Relaxed structures from a DFT study of the gas-phase reaction Si(CH3)3(NHSi(CH3)3) + C6H5OH → Si(CH3)3(OC6H5) + Si(CH3)3(NH2); second reactant: a molecular model of a phenolic hydroxyl, surface modeled: an oxidised carbon mask, or a resist

They can include metastable forms and fragments. Learned potentials proposed many of the starting structures.

A free molecule (6 C, 6 H and 1 O atoms, singlet), relaxed in ωB97X-D3(BJ):
13
pbc="F F F"
O 2.346 0.858 -0.16
H 2.331 1.822 -0.132
C 1.065 0.383 -0.073
C 0.89 -1.005 -0.097
H 1.77 -1.647 -0.184
C -0.395 -1.537 -0.011
H -0.527 -2.623 -0.03
C -1.51 -0.701 0.099
H -2.515 -1.125 0.166
C -1.325 0.682 0.122
H -2.187 1.35 0.207
C -0.043 1.228 0.037
H 0.098 2.314 0.056

A free molecule (9 C, 14 H, 1 O and 1 Si atoms, singlet), relaxed in ωB97X-D3(BJ):
25
pbc="F F F"
C 1.854 -1.228 -0.88
H 2.219 -1.929 -0.113
H 2.314 -1.508 -1.842
H 2.207 -0.219 -0.618
Si -0.007 -1.275 -1.009
C -0.628 -2.995 -1.346
H -0.307 -3.69 -0.555
H -1.728 -3.014 -1.392
H -0.24 -3.369 -2.308
C -0.578 -0.07 -2.314
H -1.675 -0.074 -2.41
H -0.259 0.956 -2.071
H -0.149 -0.333 -3.295
O -0.679 -0.859 0.466
C -0.458 0.354 1.062
C 0.613 0.514 1.949
H 1.269 -0.337 2.145
C 0.822 1.746 2.569
H 1.66 1.865 3.262
C -0.032 2.822 2.314
H 0.134 3.786 2.803
C -1.101 2.656 1.431
H -1.778 3.491 1.228
C -1.318 1.427 0.806
H -2.155 1.282 0.119

The reactants' complex (12 C, 25 H, 1 N, 1 O and 2 Si atoms, singlet), relaxed in ωB97X-D3(BJ):
41
pbc="F F F"
C 1.713 1.231 1.266
H 2.479 1.621 1.957
H 2.232 0.739 0.429
H 1.159 2.093 0.866
Si 0.605 0.033 2.172
C 1.599 -1.436 2.755
H 2.415 -1.117 3.423
H 0.973 -2.152 3.313
H 2.046 -1.966 1.899
C -0.178 0.894 3.639
H -0.783 1.762 3.332
H 0.597 1.258 4.333
H -0.834 0.206 4.196
N -0.61 -0.601 1.076
H -0.807 -1.577 1.283
Si -2.043 0.211 0.484
C -1.66 2.019 0.196
H -2.576 2.523 -0.152
H -0.888 2.17 -0.572
H -1.335 2.526 1.117
C -2.567 -0.609 -1.109
H -3.498 -0.163 -1.493
H -2.751 -1.685 -0.955
H -1.794 -0.511 -1.887
C -3.429 0.077 1.735
H -3.156 0.562 2.685
H -4.348 0.556 1.36
H -3.667 -0.978 1.951
O 0.987 -1.843 -0.955
H 0.452 -1.271 -0.361
C 1.339 -1.17 -2.083
C 1.033 0.184 -2.277
H 0.499 0.731 -1.498
C 1.418 0.824 -3.457
H 1.172 1.881 -3.597
C 2.112 0.131 -4.449
H 2.413 0.635 -5.371
C 2.418 -1.219 -4.248
H 2.962 -1.775 -5.017
C 2.036 -1.87 -3.076
H 2.268 -2.924 -2.91
